Relaxed crystal structures

Mg3(BO3)(OH)2F (Pm), relaxed in r2SCAN:
{"group": "Pm", "cell": {"a": 8.925, "b": 3.117, "c": 8.943, "beta": 119.62}, "sites": [["Mg", "1a", 0, 0, 0], ["Mg", "1a", 0.2864, 0, 0.5927], ["Mg", "1a", 0.5921, 0, 0.3061], ["Mg", "1b", 0.255, 0.5, 0.9351], ["Mg", "1b", 0.659, 0.5, 0.6262], ["Mg", "1b", 0.9706, 0.5, 0.345], ["H", "1a", 0.4889, 0, 0.9882], ["H", "1a", 0.5988, 0, 0.7953], ["H", "1a", 0.788, 0, 0.1234], ["H", "1b", 0.7785, 0.5, 0.9519], ["B", "1a", 0.9607, 0, 0.6346], ["B", "1b", 0.2943, 0.5, 0.3001], ["O", "1a", 0.0275, 0, 0.5232], ["O", "1a", 0.0723, 0, 0.811], ["O", "1a", 0.4259, 0, 0.0495], ["O", "1a", 0.5364, 0, 0.6721], ["O", "1a", 0.7835, 0, 0.5673], ["O", "1a", 0.9113, 0, 0.174], ["O", "1b", 0.183, 0.5, 0.124], ["O", "1b", 0.2286, 0.5, 0.4122], ["O", "1b", 0.4713, 0.5, 0.3639], ["O", "1b", 0.8322, 0.5, 0.8816], ["F", "1b", 0.3224, 0.5, 0.7535], ["F", "1b", 0.7188, 0.5, 0.2708]]}
